Relaxed structures: I41/amd LuPO4(100) on I-42d CuInSe2(101)

2 cells of LuPO4(100) on 2 of CuInSe2(101), with [001] along [010]; the film is strained by −2.1% and −3.3% in the plane and +1.4% along its normal. The learned potential PET-MAD placed the film on the substrate, for up to three pairs of terminations. DFT then relaxed up to 6 Å on each side of the interface, with the rest of the substrate held and the rest of the film rigid, and the same atoms of each slab alone.

The interface (20 Cu, 20 In, 24 Lu, 96 O, 24 P and 40 Se atoms), relaxed in r2SCAN+rVV10:
224
Lattice="5.7861 0 0 0 12.9748 0 0 0 60.48" pbc="T T F"
Se 1.609 2.059 7.228
Se 4.502 8.546 7.228
Cu 0.001 0.68 8.002
Cu 2.894 7.167 8.002
Cu 0.295 3.376 8.596
Cu 3.188 9.863 8.596
Se 1.304 5.729 8.775
Se 4.197 12.217 8.775
In 2.775 1.387 9.42
In 5.669 7.874 9.42
Se 4.431 3.284 10.234
Se 1.538 9.772 10.234
In 2.871 5.309 10.824
In 5.764 11.796 10.824
Se 1.455 0.802 11.626
Se 4.348 7.289 11.626
Cu 0 2.654 12.118
Cu 2.893 9.141 12.118
Se 1.272 4.598 12.765
Se 4.165 11.085 12.765
Cu 2.893 0.055 13.412
Cu 0 6.542 13.412
Se 4.34 1.922 13.903
Se 1.446 8.409 13.903
In 2.893 3.944 14.707
In 0 10.431 14.707
Se 4.514 5.888 15.355
Se 1.621 12.376 15.355
In 0 1.345 16.002
In 2.893 7.833 16.002
Se 1.446 3.368 16.806
Se 4.34 9.855 16.806
Cu 0 5.234 17.297
Cu 2.893 11.721 17.297
Se 4.165 0.691 17.944
Se 1.272 7.178 17.944
Cu 2.893 2.635 18.591
Cu 0 9.123 18.591
Se 4.34 4.502 19.082
Se 1.446 10.989 19.082
In 0 0.037 19.886
In 2.893 6.524 19.886
Se 1.621 1.981 20.533
Se 4.514 8.469 20.533
In 0 3.926 21.181
In 2.893 10.413 21.181
Se 1.446 5.948 21.985
Se 4.34 12.435 21.985
Cu 2.893 1.327 22.475
Cu 0 7.814 22.475
Se 4.165 3.271 23.123
Se 1.272 9.759 23.123
Cu 2.893 5.216 23.77
Cu 0 11.703 23.77
Se 1.446 0.595 24.261
Se 4.34 7.082 24.261
In 0 2.617 25.065
In 2.893 9.104 25.065
Se 1.621 4.561 25.712
Se 4.514 11.049 25.712
In 2.893 0.018 26.36
In 0 6.506 26.36
Se 1.371 8.556 27.123
Se 4.389 2.016 27.187
Cu 2.921 3.866 27.637
Cu 5.748 10.464 27.735
Se 4.166 5.849 28.308
Se 1.284 12.399 28.316
Cu 2.706 7.701 28.952
Cu 5.708 1.287 29.114
Se 3.991 9.736 29.244
Se 1.546 3.127 29.477
In 0.155 5.226 30.116
In 2.849 11.866 30.424
In 0.36 9.192 30.469
Se 1.672 7.108 31.015
Se 4.482 0.757 31.117
In 3.07 2.877 31.61
Se 0.786 11.233 31.82
Se 5.05 4.36 32.363
O 2.276 2.811 33.721
O 2.732 5.864 33.795
O 2.227 9.213 33.753
O 2.818 12.436 33.782
O 0.796 0.656 34.768
O 4.211 1.582 34.789
O 0.767 7.114 34.829
O 4.247 8.056 34.79
P 3.223 9.205 34.874
O 4.233 10.376 34.892
P 1.825 12.481 34.913
Lu 0.32 2.747 34.989
P 3.195 2.715 34.959
P 1.789 5.971 34.957
Lu 4.62 5.961 34.972
Lu 0.402 9.218 35.013
O 0.836 11.312 35.047
Lu 4.659 12.455 35.015
O 0.814 4.791 35.12
O 4.137 3.886 35.189
O 2.24 2.566 36.142
O 2.692 6.105 36.203
O 2.371 9.172 36.17
O 2.703 12.572 36.187
O 5.638 2.675 37.15
O 5.144 6.031 37.149
O 5.645 9.196 37.145
O 5.153 12.516 37.15
O 3.732 3.913 38.311
O 1.259 4.804 38.325
Lu 1.813 9.224 38.349
O 3.745 10.411 38.328
O 1.264 11.291 38.333
O 1.278 0.674 38.393
O 3.716 1.562 38.382
Lu 1.795 2.738 38.364
P 4.697 2.729 38.356
P 0.297 5.994 38.353
Lu 3.199 5.99 38.356
O 1.275 7.165 38.387
O 3.728 8.053 38.381
P 4.704 9.223 38.355
P 0.304 12.477 38.361
Lu 3.196 12.472 38.36
O 5.622 2.74 39.569
O 5.162 5.985 39.569
O 5.622 9.227 39.569
O 5.162 12.472 39.569
O 2.269 2.742 40.548
O 2.728 5.982 40.547
O 2.269 9.23 40.548
O 2.728 12.469 40.547
O 0.832 0.667 41.758
O 4.166 1.57 41.759
Lu 0.314 2.741 41.759
P 3.194 2.741 41.759
O 4.167 3.91 41.759
O 0.83 4.816 41.761
P 1.804 5.984 41.759
Lu 4.684 5.985 41.758
O 0.832 7.154 41.758
O 4.166 8.058 41.759
Lu 0.314 9.228 41.759
P 3.194 9.228 41.759
O 4.167 10.398 41.759
O 0.83 11.303 41.761
P 1.804 12.472 41.759
Lu 4.684 12.472 41.758
O 2.269 2.741 42.97
O 2.729 5.984 42.97
O 2.269 9.229 42.97
O 2.729 12.471 42.97
O 5.621 2.738 43.949
O 5.162 5.986 43.949
O 5.621 9.226 43.949
O 5.162 12.473 43.949
O 1.274 0.667 45.16
O 3.723 1.572 45.162
Lu 1.791 2.741 45.16
P 4.697 2.74 45.16
O 3.725 3.91 45.159
O 1.272 4.814 45.16
P 0.3 5.985 45.16
Lu 3.207 5.984 45.16
O 1.274 7.154 45.16
O 3.723 8.06 45.162
Lu 1.791 9.228 45.16
P 4.697 9.228 45.16
O 3.725 10.398 45.159
O 1.272 11.302 45.16
P 0.3 12.472 45.16
Lu 3.207 12.472 45.16
O 5.622 2.74 46.372
O 5.162 5.985 46.372
O 5.622 9.227 46.372
O 5.162 12.472 46.372
O 2.269 2.742 47.351
O 2.728 5.982 47.35
O 2.269 9.23 47.351
O 2.728 12.469 47.35
O 0.852 0.674 48.563
O 4.145 1.562 48.565
Lu 0.291 2.743 48.593
P 3.183 2.74 48.565
O 4.145 3.918 48.57
O 0.851 4.807 48.57
P 1.815 5.985 48.565
Lu 4.708 5.986 48.594
O 0.852 7.162 48.563
O 4.145 8.05 48.565
Lu 0.291 9.23 48.593
P 3.183 9.228 48.565
O 4.145 10.406 48.57
O 0.851 11.294 48.57
P 1.815 12.472 48.565
Lu 4.708 12.473 48.594
O 2.259 2.736 49.78
O 2.736 5.987 49.781
O 2.259 9.224 49.78
O 2.736 12.474 49.781
O 5.54 2.737 50.787
O 5.244 5.987 50.787
O 5.54 9.224 50.787
O 5.244 12.474 50.787
Lu 1.734 2.741 51.931
Lu 3.263 5.986 51.93
Lu 1.734 9.228 51.931
Lu 3.263 12.473 51.93
O 1.31 0.654 52.113
O 3.688 1.583 52.112
P 4.702 2.74 52.096
O 3.688 3.898 52.103
O 1.309 4.826 52.106
P 0.295 5.984 52.098
O 1.31 7.141 52.113
O 3.688 8.07 52.112
P 4.702 9.228 52.096
O 3.688 10.385 52.103
O 1.309 11.313 52.106
P 0.295 12.471 52.098
O 5.697 2.744 53.217
O 5.084 5.981 53.217
O 5.697 9.231 53.217
O 5.084 12.469 53.217

The strained slab of I41/amd LuPO4(100) alone (24 Lu, 96 O and 24 P atoms), relaxed in r2SCAN+rVV10:
144
Lattice="5.7861 0 0 0 12.9748 0 0 0 33.6" pbc="T T F"
O 2.179 2.743 7.088
O 2.792 5.987 7.088
O 2.179 9.23 7.088
O 2.792 12.474 7.088
O 0.771 0.657 8.195
O 4.2 1.585 8.195
P 3.179 2.743 8.206
O 4.2 3.901 8.194
O 0.771 4.829 8.195
P 1.792 5.986 8.206
O 0.771 7.144 8.195
O 4.2 8.072 8.195
P 3.179 9.23 8.205
O 4.2 10.388 8.194
O 0.771 11.316 8.194
P 1.792 12.474 8.205
Lu 0.361 2.743 8.367
Lu 4.61 5.987 8.367
Lu 0.361 9.23 8.367
Lu 4.61 12.474 8.367
O 2.328 2.743 9.51
O 2.643 5.986 9.51
O 2.328 9.23 9.51
O 2.643 12.474 9.509
O 5.624 2.742 10.491
O 5.133 5.986 10.491
O 5.624 9.23 10.491
O 5.133 12.474 10.491
O 1.253 0.679 11.698
O 3.718 1.562 11.698
Lu 1.796 2.743 11.687
P 4.685 2.742 11.7
O 3.719 3.923 11.698
O 1.252 4.806 11.698
P 0.286 5.986 11.7
Lu 3.175 5.986 11.687
O 1.253 7.166 11.698
O 3.718 8.05 11.698
Lu 1.796 9.23 11.687
P 4.685 9.23 11.7
O 3.719 10.41 11.698
O 1.252 11.293 11.698
P 0.286 12.474 11.7
Lu 3.175 12.473 11.687
O 5.609 2.742 12.909
O 5.149 5.987 12.909
O 5.609 9.229 12.909
O 5.149 12.474 12.909
O 2.256 2.744 13.889
O 2.715 5.984 13.888
O 2.256 9.231 13.889
O 2.715 12.471 13.888
O 0.819 0.668 15.098
O 4.152 1.572 15.099
Lu 0.301 2.743 15.099
P 3.18 2.743 15.1
O 4.154 3.912 15.099
O 0.817 4.818 15.101
P 1.791 5.986 15.1
Lu 4.67 5.986 15.099
O 0.819 7.156 15.098
O 4.152 8.059 15.099
Lu 0.301 9.23 15.099
P 3.18 9.23 15.1
O 4.154 10.4 15.099
O 0.817 11.305 15.101
P 1.791 12.473 15.1
Lu 4.67 12.474 15.099
O 2.256 2.743 16.311
O 2.715 5.986 16.311
O 2.256 9.23 16.311
O 2.715 12.473 16.311
O 5.608 2.74 17.29
O 5.149 5.988 17.29
O 5.608 9.227 17.29
O 5.149 12.475 17.29
O 1.26 0.669 18.501
O 3.71 1.574 18.503
Lu 1.777 2.743 18.501
P 4.684 2.742 18.501
O 3.712 3.912 18.5
O 1.259 4.816 18.501
P 0.287 5.986 18.501
Lu 3.194 5.986 18.501
O 1.26 7.156 18.501
O 3.71 8.061 18.503
Lu 1.777 9.23 18.501
P 4.684 9.229 18.501
O 3.712 10.399 18.5
O 1.259 11.303 18.501
P 0.287 12.474 18.501
Lu 3.194 12.474 18.501
O 5.609 2.742 19.712
O 5.149 5.987 19.712
O 5.609 9.229 19.712
O 5.149 12.474 19.712
O 2.256 2.744 20.692
O 2.715 5.984 20.691
O 2.256 9.231 20.692
O 2.715 12.471 20.691
O 0.839 0.676 21.904
O 4.132 1.564 21.905
Lu 0.278 2.744 21.934
P 3.17 2.742 21.906
O 4.132 3.92 21.91
O 0.838 4.809 21.91
P 1.802 5.986 21.905
Lu 4.695 5.987 21.935
O 0.839 7.164 21.904
O 4.132 8.051 21.905
Lu 0.278 9.232 21.934
P 3.17 9.229 21.906
O 4.132 10.407 21.91
O 0.838 11.296 21.91
P 1.802 12.474 21.905
Lu 4.695 12.475 21.935
O 2.246 2.738 23.12
O 2.723 5.989 23.121
O 2.246 9.226 23.12
O 2.723 12.476 23.121
O 5.527 2.739 24.128
O 5.231 5.988 24.128
O 5.527 9.226 24.128
O 5.231 12.476 24.128
Lu 1.721 2.742 25.272
Lu 3.25 5.987 25.27
Lu 1.721 9.23 25.272
Lu 3.25 12.475 25.27
P 4.689 2.742 25.437
O 3.675 3.899 25.444
O 1.296 4.827 25.447
P 0.282 5.986 25.438
P 4.689 9.229 25.437
O 3.675 10.387 25.444
O 1.296 11.315 25.447
P 0.282 12.473 25.438
O 1.296 0.656 25.454
O 3.674 1.585 25.453
O 1.296 7.143 25.454
O 3.674 8.072 25.453
O 5.684 2.745 26.558
O 5.071 5.983 26.558
O 5.684 9.233 26.558
O 5.071 12.471 26.558

The interface (20 Cu, 20 In, 24 Lu, 96 O, 24 P and 40 Se atoms), relaxed in r2SCAN+rVV10:
224
Lattice="5.7861 0 0 0 12.9748 0 0 0 60.48" pbc="T T F"
Se 1.385 5.8 7.089
Se 4.278 12.288 7.089
Se 4.601 3.359 8.257
Se 1.708 9.846 8.257
In 3.33 1.174 8.465
In 0.437 7.661 8.465
In 2.916 5.156 9.032
In 0.023 11.643 9.032
Se 1.32 0.78 9.992
Se 4.214 7.267 9.992
Cu 5.642 2.715 10.314
Cu 2.749 9.202 10.314
Se 1.292 4.567 11.027
Se 4.185 11.055 11.027
Cu 2.911 0.029 11.656
Cu 0.018 6.517 11.656
Se 4.328 1.921 12.183
Se 1.435 8.408 12.183
In 2.893 3.944 12.978
In 0 10.431 12.978
Se 4.514 5.888 13.625
Se 1.621 12.376 13.625
In 0 1.345 14.273
In 2.893 7.833 14.273
Se 1.446 3.368 15.076
Se 4.34 9.855 15.076
Cu 0 5.234 15.567
Cu 2.893 11.721 15.567
Se 4.165 0.691 16.215
Se 1.272 7.178 16.215
Cu 2.893 2.635 16.862
Cu 0 9.123 16.862
Se 4.34 4.502 17.353
Se 1.446 10.989 17.353
In 0 0.037 18.157
In 2.893 6.524 18.157
Se 1.621 1.981 18.804
Se 4.514 8.469 18.804
In 0 3.926 19.451
In 2.893 10.413 19.451
Se 1.446 5.948 20.255
Se 4.34 12.435 20.255
Cu 2.893 1.327 20.746
Cu 0 7.814 20.746
Se 4.165 3.271 21.394
Se 1.272 9.759 21.394
Cu 2.893 5.216 22.041
Cu 0 11.703 22.041
Se 1.446 0.595 22.532
Se 4.34 7.082 22.532
In 0 2.617 23.336
In 2.893 9.104 23.336
Se 1.621 4.561 23.983
Se 4.514 11.049 23.983
In 2.893 0.018 24.63
In 0 6.506 24.63
Se 4.34 2.041 25.434
Se 1.446 8.528 25.434
Cu 2.893 3.907 25.925
Cu 0 10.395 25.925
Se 4.165 5.851 26.572
Se 1.272 12.339 26.572
Cu 5.784 1.298 27.206
Cu 2.902 7.806 27.215
Se 1.47 3.145 27.713
Se 4.311 9.686 27.696
In 0.005 5.151 28.479
In 2.841 11.665 28.568
Se 1.494 7.184 29.072
Se 4.519 0.658 29.154
In 2.904 2.595 29.822
In 5.617 9.09 29.897
Se 4.397 4.591 30.613
Cu 3.189 6.644 30.553
Se 1.165 11.305 30.596
Cu 0.272 0.722 30.926
Cu 2.706 9.851 31.324
Cu 0.033 3.225 31.869
Se 4.177 8.267 31.853
Se 1.915 1.904 32.073
O 5.772 0.28 33.884
O 5.225 3.462 33.902
O 0.054 6.729 33.907
O 5.247 10.068 33.914
O 3.794 5.585 34.945
P 4.798 0.261 35.029
O 1.427 4.661 34.979
P 4.83 6.731 35.019
O 1.442 8.838 35.017
P 0.44 10.013 35.045
O 1.464 11.16 35.048
O 3.774 12.09 34.981
Lu 1.846 0.271 35.118
O 3.801 1.437 35.076
P 0.405 3.516 35.074
O 3.832 7.904 35.062
Lu 3.401 9.994 35.141
O 1.381 2.345 35.196
Lu 3.34 3.502 35.154
Lu 1.867 6.758 35.164
O 5.672 0.218 36.308
O 5.281 3.601 36.315
O 5.681 6.697 36.319
O 5.353 9.996 36.328
O 2.362 0.249 37.281
O 2.851 3.537 37.291
O 2.372 6.73 37.289
O 2.861 9.993 37.286
Lu 0.409 0.258 38.479
P 3.298 0.259 38.49
O 4.265 1.442 38.479
O 0.945 2.329 38.476
P 1.911 3.51 38.499
Lu 4.802 3.507 38.5
O 0.94 4.686 38.513
O 4.274 5.57 38.516
Lu 0.41 6.749 38.49
P 3.307 6.747 38.502
O 4.271 7.928 38.491
O 0.954 8.81 38.489
P 1.92 9.992 38.493
Lu 4.812 9.994 38.49
O 0.95 11.17 38.5
O 4.27 12.057 38.502
O 2.379 0.262 39.707
O 2.838 3.504 39.707
O 2.379 6.749 39.707
O 2.838 9.992 39.707
O 5.731 0.259 40.686
O 5.271 3.506 40.686
O 5.731 6.746 40.686
O 5.271 9.994 40.686
Lu 1.9 0.261 41.897
P 4.807 0.261 41.897
O 3.835 1.431 41.896
O 1.382 2.334 41.897
P 0.41 3.505 41.897
Lu 3.316 3.505 41.897
O 1.383 4.675 41.897
O 3.832 5.58 41.899
Lu 1.9 6.749 41.897
P 4.807 6.748 41.897
O 3.835 7.918 41.896
O 1.382 8.822 41.897
P 0.41 9.992 41.897
Lu 3.316 9.992 41.897
O 1.383 11.162 41.897
O 3.832 12.067 41.899
O 5.731 0.26 43.108
O 5.272 3.505 43.108
O 5.731 6.748 43.108
O 5.272 9.993 43.108
O 2.378 0.263 44.088
O 2.838 3.502 44.087
O 2.378 6.75 44.088
O 2.838 9.99 44.087
Lu 0.423 0.261 45.298
P 3.303 0.261 45.299
O 4.276 1.431 45.298
O 0.939 2.336 45.3
P 1.914 3.504 45.299
Lu 4.793 3.505 45.298
O 0.942 4.674 45.297
O 4.275 5.578 45.299
Lu 0.423 6.749 45.298
P 3.303 6.749 45.299
O 4.276 7.918 45.298
O 0.939 8.824 45.3
P 1.914 9.992 45.299
Lu 4.793 9.992 45.298
O 0.942 11.162 45.297
O 4.275 12.066 45.299
O 2.379 0.262 46.51
O 2.838 3.504 46.51
O 2.379 6.749 46.51
O 2.838 9.992 46.51
O 5.731 0.259 47.489
O 5.271 3.506 47.489
O 5.731 6.746 47.489
O 5.271 9.994 47.489
Lu 1.924 0.262 48.732
P 4.817 0.261 48.703
O 3.854 1.439 48.702
O 1.362 2.326 48.703
P 0.399 3.504 48.704
Lu 3.294 3.507 48.731
O 1.362 4.682 48.708
O 3.854 5.571 48.708
Lu 1.924 6.75 48.732
P 4.817 6.749 48.703
O 3.854 7.926 48.702
O 1.362 8.814 48.703
P 0.399 9.992 48.704
Lu 3.294 9.994 48.731
O 1.362 11.17 48.708
O 3.854 12.059 48.708
O 5.739 0.264 49.919
O 5.262 3.5 49.918
O 5.739 6.751 49.919
O 5.262 9.988 49.918
O 2.461 0.263 50.925
O 2.757 3.501 50.926
O 2.461 6.751 50.925
O 2.757 9.988 50.926
Lu 0.48 0.262 52.068
Lu 4.737 3.505 52.069
Lu 0.48 6.75 52.068
Lu 4.737 9.992 52.069
P 3.297 0.261 52.236
P 1.919 3.504 52.235
O 0.904 4.662 52.241
O 4.312 5.59 52.244
P 3.297 6.748 52.236
P 1.919 9.992 52.235
O 0.904 11.149 52.241
O 4.312 12.077 52.244
O 4.312 1.418 52.251
O 0.904 2.347 52.25
O 4.312 7.905 52.251
O 0.904 8.834 52.25
O 2.3 0.258 53.356
O 2.913 3.507 53.356
O 2.3 6.745 53.356
O 2.913 9.995 53.356
